Relaxed structures: Pm-3m KMgF3(100) on Ibam SiS2(110)

4 cells of KMgF3(100) on 2 of SiS2(110), with [011] along [001]; the film is strained by −1.1% and −1.4% in the plane and +1.0% along its normal. The learned potential PET-MAD placed the film on the substrate, for up to three pairs of terminations. DFT then relaxed up to 6 Å on each side of the interface, with the rest of the substrate held and the rest of the film rigid, and the same atoms of each slab alone.

The interface (60 F, 20 K, 20 Mg, 32 S and 16 Si atoms), relaxed in r2SCAN+rVV10:
148
Lattice="5.5245 0 0 0 11.0119 0 0 0 51.84" pbc="T T F"
S 5.522 2.63 6.724
S 2.76 8.136 6.724
S 2.758 4.526 7.957
S 5.52 10.031 7.957
Si 1.377 2.942 8.32
Si 4.142 2.942 8.319
Si 1.38 8.448 8.319
Si 4.139 8.447 8.32
S 2.76 1.352 8.659
S 5.523 6.858 8.659
S 5.521 3.262 9.912
S 2.759 8.768 9.912
S 2.762 5.273 11.597
S 0 10.779 11.597
S 2.762 1.712 12.74
S 0 7.218 12.74
Si 1.381 0.148 13.175
Si 4.143 0.148 13.175
Si 1.381 5.654 13.175
Si 4.143 5.654 13.175
S 0 4.09 13.61
S 2.762 9.596 13.61
S 0 0.529 14.753
S 2.762 6.035 14.753
S 2.762 2.446 16.407
S 0 7.952 16.407
S 0 4.391 17.551
S 2.762 9.897 17.551
Si 1.381 2.827 17.985
Si 4.143 2.827 17.985
Si 1.381 8.333 17.985
Si 4.143 8.333 17.985
S 0 1.263 18.42
S 2.762 6.769 18.42
S 2.762 3.205 19.567
S 0 8.711 19.567
S 0.01 5.11 21.212
S 2.775 10.611 21.212
S 0.002 1.534 22.389
S 2.784 7.04 22.398
Si 1.39 5.477 22.797
Si 4.156 5.454 22.806
Si 1.394 10.984 22.796
Si 4.153 10.962 22.805
S 2.761 3.901 23.245
S 0.023 9.409 23.247
S 2.772 0.321 24.38
S 0.012 5.819 24.383
F 1.385 1.623 27.085
K 1.409 4.363 27.14
F 4.149 4.392 27.087
F 1.415 7.129 27.084
K 1.39 9.87 27.14
F 4.173 9.899 27.087
K 4.161 1.653 27.18
K 4.161 7.16 27.175
F 0.017 0.255 29.102
F 2.779 0.254 29.092
Mg 1.397 1.628 29.071
F 0.019 3.01 29.093
F 2.78 3.006 29.093
Mg 4.162 4.388 29.07
F 0.02 5.76 29.092
F 2.781 5.761 29.102
Mg 1.401 7.134 29.07
F 0.019 8.512 29.092
F 2.78 8.516 29.093
Mg 4.162 9.893 29.07
F 1.4 1.632 31.083
K 4.161 1.631 31.092
K 1.4 4.384 31.089
F 4.163 4.383 31.083
F 1.399 7.138 31.083
K 4.162 7.137 31.092
K 1.399 9.89 31.089
F 4.161 9.889 31.082
F 0.018 0.255 33.084
F 2.78 0.255 33.084
Mg 1.399 1.631 33.084
F 0.018 3.008 33.084
F 2.78 3.008 33.084
Mg 4.162 4.384 33.084
F 0.018 5.761 33.084
F 2.78 5.761 33.084
Mg 1.399 7.137 33.084
F 0.018 8.514 33.084
F 2.78 8.514 33.084
Mg 4.162 9.89 33.084
F 1.399 1.631 35.078
K 4.162 1.631 35.078
K 1.399 4.384 35.078
F 4.162 4.384 35.078
F 1.399 7.137 35.078
K 4.162 7.137 35.078
K 1.399 9.89 35.078
F 4.162 9.89 35.078
F 0.018 0.255 37.072
F 2.78 0.255 37.072
Mg 1.399 1.631 37.072
F 0.018 3.008 37.072
F 2.78 3.008 37.072
Mg 4.162 4.384 37.072
F 0.018 5.761 37.072
F 2.78 5.761 37.072
Mg 1.399 7.137 37.072
F 0.018 8.514 37.072
F 2.78 8.514 37.072
Mg 4.162 9.89 37.072
F 1.399 1.631 39.066
K 4.162 1.631 39.066
K 1.399 4.384 39.066
F 4.162 4.384 39.066
F 1.399 7.137 39.066
K 4.162 7.137 39.066
K 1.399 9.89 39.066
F 4.162 9.89 39.066
F 0.018 0.256 41.067
F 2.78 0.253 41.068
Mg 1.401 1.631 41.058
F 0.018 3.006 41.068
F 2.78 3.009 41.067
Mg 4.164 4.385 41.058
F 0.018 5.761 41.067
F 2.78 5.759 41.068
Mg 1.401 7.138 41.058
F 0.018 8.512 41.068
F 2.78 8.514 41.067
Mg 4.164 9.89 41.058
F 1.398 1.632 43.053
K 4.161 1.632 43.109
K 1.399 4.385 43.109
F 4.161 4.385 43.053
F 1.398 7.138 43.053
K 4.161 7.138 43.109
K 1.399 9.891 43.109
F 4.161 9.891 43.053
Mg 1.397 1.632 45.002
Mg 4.16 4.385 45.002
Mg 1.397 7.138 45.002
Mg 4.16 9.891 45.002
F 0.015 0.256 45.119
F 2.777 0.255 45.12
F 0.015 3.008 45.12
F 2.777 3.009 45.119
F 0.015 5.761 45.119
F 2.777 5.761 45.12
F 0.015 8.514 45.12
F 2.777 8.514 45.119

The strained slab of Pm-3m KMgF3(100) alone (60 F, 20 K and 20 Mg atoms), relaxed in r2SCAN+rVV10:
100
Lattice="5.5245 0 0 0 11.0119 0 0 0 32" pbc="T T F"
F 1.399 1.632 6.983
K 4.165 1.633 7.046
K 1.401 4.382 7.046
F 4.162 4.382 6.983
F 1.4 7.138 6.983
K 4.162 7.139 7.045
K 1.399 9.888 7.046
F 4.162 9.888 6.983
F 0.018 0.255 8.991
F 2.78 0.253 8.99
Mg 1.4 1.63 8.97
F 0.02 3.007 8.991
F 2.782 3.006 8.992
Mg 4.162 4.384 8.969
F 0.018 5.761 8.99
F 2.78 5.759 8.99
Mg 1.4 7.136 8.97
F 0.019 8.514 8.991
F 2.782 8.512 8.991
Mg 4.162 9.889 8.97
F 1.4 1.63 10.981
K 4.163 1.631 10.99
K 1.401 4.383 10.99
F 4.162 4.384 10.981
F 1.4 7.136 10.981
K 4.163 7.136 10.991
K 1.401 9.889 10.99
F 4.162 9.889 10.981
F 0.019 0.253 12.981
F 2.782 0.253 12.981
Mg 1.401 1.63 12.981
F 0.019 3.006 12.981
F 2.782 3.006 12.981
Mg 4.163 4.383 12.981
F 0.019 5.759 12.981
F 2.782 5.759 12.981
Mg 1.401 7.136 12.981
F 0.019 8.512 12.981
F 2.782 8.512 12.981
Mg 4.163 9.889 12.981
F 1.401 1.63 14.975
K 4.163 1.63 14.975
K 1.401 4.383 14.975
F 4.163 4.383 14.975
F 1.401 7.136 14.975
K 4.163 7.136 14.975
K 1.401 9.889 14.975
F 4.163 9.889 14.975
F 0.019 0.253 16.969
F 2.782 0.253 16.969
Mg 1.401 1.63 16.969
F 0.019 3.006 16.969
F 2.782 3.006 16.969
Mg 4.163 4.383 16.969
F 0.019 5.759 16.969
F 2.782 5.759 16.969
Mg 1.401 7.136 16.969
F 0.019 8.512 16.969
F 2.782 8.512 16.969
Mg 4.163 9.889 16.969
F 1.401 1.63 18.963
K 4.163 1.63 18.963
K 1.401 4.383 18.963
F 4.163 4.383 18.963
F 1.401 7.136 18.963
K 4.163 7.136 18.963
K 1.401 9.889 18.963
F 4.163 9.889 18.963
F 0.019 0.254 20.965
F 2.781 0.252 20.966
Mg 1.403 1.63 20.956
F 0.019 3.005 20.966
F 2.782 3.007 20.965
Mg 4.165 4.383 20.956
F 0.019 5.76 20.965
F 2.781 5.758 20.966
Mg 1.403 7.136 20.956
F 0.019 8.511 20.966
F 2.782 8.513 20.965
Mg 4.165 9.889 20.956
F 1.4 1.631 22.951
K 4.162 1.631 23.007
K 1.4 4.384 23.007
F 4.162 4.384 22.951
F 1.4 7.137 22.951
K 4.162 7.137 23.007
K 1.4 9.89 23.007
F 4.162 9.89 22.951
Mg 1.399 1.631 24.9
Mg 4.161 4.384 24.9
Mg 1.399 7.136 24.9
Mg 4.161 9.889 24.9
F 0.016 0.254 25.017
F 2.779 0.254 25.018
F 0.016 3.007 25.018
F 2.779 3.007 25.017
F 0.016 5.76 25.017
F 2.779 5.759 25.018
F 0.016 8.512 25.018
F 2.779 8.513 25.017

The interface (60 F, 20 K, 20 Mg, 32 S and 16 Si atoms), relaxed in r2SCAN+rVV10:
148
Lattice="5.5245 0 0 0 11.0119 0 0 0 51.84" pbc="T T F"
S 5.522 2.63 6.799
S 2.76 8.136 6.799
S 2.758 4.526 8.031
S 5.52 10.031 8.031
Si 1.377 2.942 8.395
Si 4.142 2.942 8.393
Si 1.38 8.448 8.393
Si 4.139 8.447 8.395
S 2.76 1.352 8.733
S 5.523 6.858 8.733
S 5.521 3.262 9.987
S 2.759 8.768 9.987
S 2.762 5.273 11.671
S 0 10.779 11.671
S 2.762 1.712 12.815
S 0 7.218 12.815
Si 1.381 0.148 13.25
Si 4.143 0.148 13.25
Si 1.381 5.654 13.25
Si 4.143 5.654 13.25
S 0 4.09 13.684
S 2.762 9.596 13.684
S 0 0.529 14.828
S 2.762 6.035 14.828
S 2.762 2.446 16.482
S 0 7.952 16.482
S 0 4.391 17.625
S 2.762 9.897 17.625
Si 1.381 2.827 18.06
Si 4.143 2.827 18.06
Si 1.381 8.333 18.06
Si 4.143 8.333 18.06
S 0 1.263 18.495
S 2.762 6.769 18.495
S 2.762 3.213 19.638
S 0 8.719 19.639
S 5.484 5.192 21.283
S 2.725 10.682 21.272
S 5.487 1.651 22.415
S 2.721 7.141 22.483
Si 1.348 0.086 22.853
Si 4.101 0.086 22.854
Si 1.344 5.558 22.866
Si 4.097 5.558 22.865
S 2.72 3.991 23.303
S 5.487 9.553 23.354
S 2.724 0.455 24.428
S 5.482 5.995 24.418
F 1.326 1.042 27.035
F 4.109 1.043 27.037
F 1.339 3.792 26.991
F 4.095 3.792 26.991
F 1.337 9.304 26.987
F 4.096 9.304 26.988
Mg 2.717 2.425 27.115
Mg 5.479 5.163 27.107
F 1.348 6.554 27.053
F 4.086 6.554 27.052
Mg 2.717 7.938 27.138
Mg 5.479 10.665 27.134
K 5.479 2.422 29.017
K 2.716 5.172 29.017
K 5.479 7.916 29.028
K 2.717 10.686 29.031
F 2.717 2.427 29.07
F 5.479 5.158 29.068
F 2.717 7.953 29.084
F 5.479 10.659 29.079
F 1.335 1.045 31.055
F 4.097 1.042 31.055
Mg 2.717 2.421 31.072
F 1.337 3.797 31.062
F 4.099 3.795 31.062
Mg 5.479 5.171 31.07
F 4.097 6.548 31.055
F 1.334 6.551 31.055
Mg 2.717 7.928 31.078
F 1.336 9.304 31.069
F 4.099 9.302 31.069
Mg 5.479 10.678 31.077
F 2.716 2.42 33.068
K 5.479 2.42 33.068
K 2.716 5.173 33.068
F 5.479 5.173 33.068
F 2.716 7.926 33.068
K 5.479 7.926 33.068
K 2.716 10.679 33.068
F 5.479 10.679 33.068
F 1.335 1.044 35.062
F 4.098 1.044 35.062
Mg 2.716 2.42 35.062
F 1.335 3.797 35.062
F 4.098 3.797 35.062
Mg 5.479 5.173 35.062
F 1.335 6.55 35.062
F 4.098 6.55 35.062
Mg 2.716 7.926 35.062
F 1.335 9.303 35.062
F 4.098 9.303 35.062
Mg 5.479 10.679 35.062
F 2.716 2.42 37.056
K 5.479 2.42 37.056
K 2.716 5.173 37.056
F 5.479 5.173 37.056
F 2.716 7.926 37.056
K 5.479 7.926 37.056
K 2.716 10.679 37.056
F 5.479 10.679 37.056
F 1.335 1.044 39.05
F 4.098 1.044 39.05
Mg 2.716 2.42 39.05
F 1.335 3.797 39.05
F 4.098 3.797 39.05
Mg 5.479 5.173 39.05
F 1.335 6.55 39.05
F 4.098 6.55 39.05
Mg 2.716 7.926 39.05
F 1.335 9.303 39.05
F 4.098 9.303 39.05
Mg 5.479 10.679 39.05
F 2.715 2.421 41.048
K 5.476 2.419 41.041
K 2.714 5.172 41.041
F 5.477 5.174 41.048
F 2.715 7.927 41.048
K 5.476 7.925 41.041
K 2.714 10.678 41.041
F 5.477 10.68 41.048
F 1.335 1.044 43.04
F 4.097 1.045 43.041
F 1.335 3.798 43.041
F 4.097 3.797 43.04
F 1.335 6.55 43.04
F 4.097 6.551 43.041
F 1.335 9.304 43.041
F 4.097 9.303 43.04
Mg 2.715 2.421 43.055
Mg 5.477 5.174 43.055
Mg 2.715 7.927 43.055
Mg 5.477 10.68 43.055
F 2.714 2.422 45.049
K 5.479 2.423 44.988
K 2.717 5.176 44.988
F 5.476 5.175 45.049
F 2.714 7.928 45.049
K 5.479 7.929 44.988
K 2.717 10.682 44.988
F 5.476 10.681 45.049

The strained slab of Pm-3m KMgF3(100) alone (60 F, 20 K and 20 Mg atoms), relaxed in r2SCAN+rVV10:
100
Lattice="5.5245 0 0 0 11.0119 0 0 0 32" pbc="T T F"
F 1.333 1.051 6.985
F 4.098 1.05 6.979
F 1.332 3.8 6.984
F 4.097 3.803 6.987
F 1.333 6.556 6.983
F 4.096 6.554 6.98
F 1.332 9.305 6.98
F 4.098 9.306 6.986
Mg 2.716 2.426 7.101
Mg 5.478 5.179 7.1
Mg 2.716 7.932 7.098
Mg 5.479 10.684 7.099
K 5.479 2.425 8.993
K 2.716 5.179 8.992
F 2.715 7.93 9.048
K 5.479 7.93 8.996
K 2.717 10.685 8.995
F 5.478 10.683 9.049
F 2.716 2.422 9.051
F 5.476 5.179 9.05
F 1.334 1.047 11.038
F 4.096 1.044 11.035
Mg 2.716 2.423 11.046
F 1.336 3.8 11.036
F 4.098 3.798 11.039
Mg 5.478 5.176 11.045
F 4.095 6.55 11.035
F 1.334 6.553 11.037
Mg 2.716 7.929 11.044
F 1.336 9.306 11.035
F 4.098 9.304 11.036
Mg 5.479 10.682 11.044
F 2.716 2.422 13.039
K 5.478 2.422 13.039
K 2.716 5.176 13.039
F 5.478 5.176 13.039
F 2.716 7.928 13.039
K 5.478 7.928 13.039
K 2.716 10.681 13.039
F 5.478 10.681 13.039
F 1.335 1.046 15.033
F 4.097 1.046 15.033
Mg 2.716 2.422 15.033
F 1.335 3.799 15.033
F 4.097 3.799 15.033
Mg 5.478 5.176 15.033
F 1.335 6.552 15.033
F 4.097 6.552 15.033
Mg 2.716 7.928 15.033
F 1.335 9.305 15.033
F 4.097 9.305 15.033
Mg 5.478 10.681 15.033
F 2.716 2.422 17.027
K 5.478 2.422 17.027
K 2.716 5.176 17.027
F 5.478 5.176 17.027
F 2.716 7.928 17.027
K 5.478 7.928 17.027
K 2.716 10.681 17.027
F 5.478 10.681 17.027
F 1.335 1.046 19.021
F 4.097 1.046 19.021
Mg 2.716 2.422 19.021
F 1.335 3.799 19.021
F 4.097 3.799 19.021
Mg 5.478 5.176 19.021
F 1.335 6.552 19.021
F 4.097 6.552 19.021
Mg 2.716 7.928 19.021
F 1.335 9.305 19.021
F 4.097 9.305 19.021
Mg 5.478 10.681 19.021
F 2.715 2.424 21.02
K 5.476 2.421 21.012
K 2.713 5.174 21.012
F 5.477 5.177 21.02
F 2.715 7.93 21.02
K 5.476 7.927 21.012
K 2.713 10.68 21.012
F 5.477 10.682 21.02
F 1.334 1.046 23.011
F 4.096 1.048 23.012
Mg 2.714 2.423 23.026
F 1.334 3.8 23.012
F 4.096 3.799 23.011
Mg 5.477 5.176 23.026
F 1.334 6.552 23.011
F 4.096 6.553 23.012
Mg 2.714 7.929 23.026
F 1.334 9.306 23.012
F 4.096 9.305 23.011
Mg 5.477 10.682 23.026
F 2.714 2.424 25.02
K 5.478 2.425 24.959
K 2.716 5.178 24.959
F 5.476 5.177 25.02
F 2.714 7.93 25.02
K 5.478 7.931 24.959
K 2.716 10.684 24.959
F 5.476 10.683 25.02
